Relaxed structures: Fm-3m BaTe(100) on P21/c Ba3As14(001)

4 cells of BaTe(100) on 1 of Ba3As14(001), with [001] along [100]; the film is strained by −2.0% and −2.6% in the plane and +0.7% along its normal. The learned potential PET-MAD placed the film on the substrate, for up to three pairs of terminations. DFT then relaxed up to 6 Å on each side of the interface, with the rest of the substrate held and the rest of the film rigid, and the same atoms of each slab alone.

The interface (70 As, 39 Ba and 24 Te atoms), relaxed in r2SCAN+rVV10:
133
Lattice="6.8782 0 0 0 13.6813 0 0 0 61.44" pbc="T T F"
As 2.938 2.394 6.671
As 4.498 4.131 6.921
As 4.128 0.272 6.992
As 6.38 0.873 7.28
As 6.065 3.023 8.367
As 2.968 1.213 8.961
Ba 2.201 4.527 9.238
As 4.574 2.401 10.233
Ba 0.149 0.08 10.405
As 2.186 11.069 10.703
As 3.774 12.559 11.691
As 0.848 3.049 11.821
As 6.142 4.858 11.846
Ba 4.745 9.083 12.024
As 2.92 6.112 12.21
As 0.65 6.886 12.291
As 0.808 10.695 12.668
As 2.565 3.901 13.273
As 2.634 0.049 13.609
As 0.395 12.864 13.712
As 4.06 11.727 14.085
Ba 5.495 2.136 14.195
As 6.44 5.762 14.202
As 2.517 9.876 14.16
As 1.138 4.287 15.22
Ba 3.391 6.841 15.479
As 5.644 9.394 15.739
As 4.265 3.805 16.799
As 0.342 7.919 16.757
Ba 1.287 11.545 16.764
As 2.722 1.954 16.874
As 6.387 0.817 17.247
As 4.148 13.632 17.35
As 4.247 9.832 17.698
As 5.991 2.991 18.295
As 6.089 6.791 18.642
As 3.85 7.658 18.745
As 0.637 8.795 19.119
As 3.017 1.078 19.235
Ba 2.072 4.705 19.228
As 5.972 10.646 19.193
As 4.593 2.554 20.253
Ba 6.846 0 20.513
As 2.221 11.128 20.773
As 0.842 3.035 21.832
Ba 4.742 8.977 21.798
As 3.797 12.603 21.79
As 6.177 4.887 21.907
As 2.964 6.024 22.28
As 0.725 6.89 22.384
As 0.824 10.69 22.731
As 2.567 3.85 23.328
As 2.666 0.049 23.676
As 0.427 12.864 23.779
As 2.549 9.876 24.227
As 4.092 11.727 24.152
Ba 5.527 2.136 24.262
As 6.472 5.762 24.269
As 1.17 4.287 25.287
Ba 3.423 6.841 25.547
As 5.676 9.394 25.806
As 0.374 7.919 26.824
Ba 1.319 11.545 26.831
As 2.754 1.954 26.941
As 4.297 3.805 26.866
As 6.419 0.817 27.314
As 4.165 0.004 27.539
As 4.241 9.776 27.748
As 6.044 3.003 28.312
As 6.143 6.805 28.726
As 3.871 7.578 28.793
Ba 2.071 4.637 29.017
As 0.66 8.839 29.174
As 5.964 10.669 29.176
As 3.099 1.18 29.439
As 4.701 2.721 30.314
As 2.156 11.259 30.67
Ba 6.655 13.63 30.685
Ba 4.612 9.195 31.767
As 3.73 12.553 31.923
As 0.705 10.585 32.562
As 0.251 12.651 33.734
As 2.499 13.396 33.927
As 2.309 9.525 33.986
As 3.746 11.377 34.388
Te 6.033 1.7 37.034
Te 5.923 8.52 37.003
Ba 2.596 1.699 37.124
Te 2.543 5.112 37.076
Ba 6.092 11.95 37.065
Ba 5.982 5.111 37.193
Ba 2.491 8.533 37.185
Te 2.66 11.962 37.358
Te 2.57 1.704 40.632
Ba 6.01 1.685 40.6
Ba 2.549 5.116 40.628
Te 5.989 5.121 40.644
Ba 5.973 8.552 40.603
Te 6.035 11.958 40.645
Te 2.533 8.532 40.674
Ba 2.591 11.958 40.733
Ba 2.56 1.699 44.178
Te 6 1.699 44.178
Te 2.56 5.12 44.178
Ba 6 5.12 44.178
Ba 2.56 8.54 44.178
Te 6 8.54 44.178
Te 2.56 11.96 44.178
Ba 6 11.96 44.178
Te 2.56 1.699 47.713
Ba 6 1.699 47.713
Ba 2.56 5.12 47.713
Te 6 5.12 47.713
Te 2.56 8.54 47.713
Ba 6 8.54 47.713
Ba 2.56 11.96 47.713
Te 6 11.96 47.713
Te 6.004 1.705 51.229
Te 2.565 5.125 51.229
Te 6.004 8.545 51.229
Te 2.565 11.966 51.229
Ba 2.563 1.702 51.251
Ba 6.002 5.123 51.251
Ba 2.563 8.543 51.251
Ba 6.002 11.963 51.251
Ba 6.002 1.703 54.67
Ba 2.563 5.123 54.67
Ba 6.002 8.544 54.67
Ba 2.563 11.964 54.67
Te 2.566 1.705 54.754
Te 6.005 5.125 54.754
Te 2.566 8.546 54.754
Te 6.005 11.966 54.754

The strained slab of Fm-3m BaTe(100) alone (24 Ba and 24 Te atoms), relaxed in r2SCAN+rVV10:
48
Lattice="6.8782 0 0 0 13.6813 0 0 0 30.72" pbc="T T F"
Ba 2.537 1.711 6.634
Te 5.978 1.712 6.55
Te 2.54 5.134 6.553
Ba 5.978 5.132 6.638
Ba 2.536 8.552 6.635
Te 5.978 8.554 6.552
Te 2.538 11.974 6.555
Ba 5.975 11.972 6.638
Te 2.535 1.71 10.078
Ba 5.972 1.709 10.053
Ba 2.533 5.129 10.054
Te 5.974 5.13 10.08
Ba 5.972 8.549 10.055
Te 2.534 8.551 10.078
Ba 2.533 11.969 10.057
Te 5.974 11.971 10.08
Ba 2.534 1.708 13.594
Te 5.973 1.708 13.594
Te 2.534 5.129 13.594
Ba 5.973 5.129 13.594
Ba 2.534 8.549 13.594
Te 5.973 8.549 13.594
Te 2.534 11.97 13.594
Ba 5.973 11.97 13.594
Te 2.534 1.708 17.129
Ba 5.973 1.708 17.129
Ba 2.534 5.129 17.129
Te 5.973 5.129 17.129
Te 2.534 8.549 17.129
Ba 5.973 8.549 17.129
Ba 2.534 11.97 17.129
Te 5.973 11.97 17.129
Te 5.978 1.714 20.645
Te 2.539 5.134 20.645
Te 5.978 8.554 20.645
Te 2.539 11.975 20.645
Ba 2.537 1.712 20.667
Ba 5.976 5.132 20.667
Ba 2.537 8.552 20.667
Ba 5.976 11.973 20.667
Ba 5.976 1.712 24.085
Ba 2.537 5.133 24.085
Ba 5.976 8.553 24.085
Ba 2.537 11.973 24.085
Te 2.539 1.714 24.17
Te 5.978 5.135 24.17
Te 2.539 8.555 24.17
Te 5.978 11.975 24.17
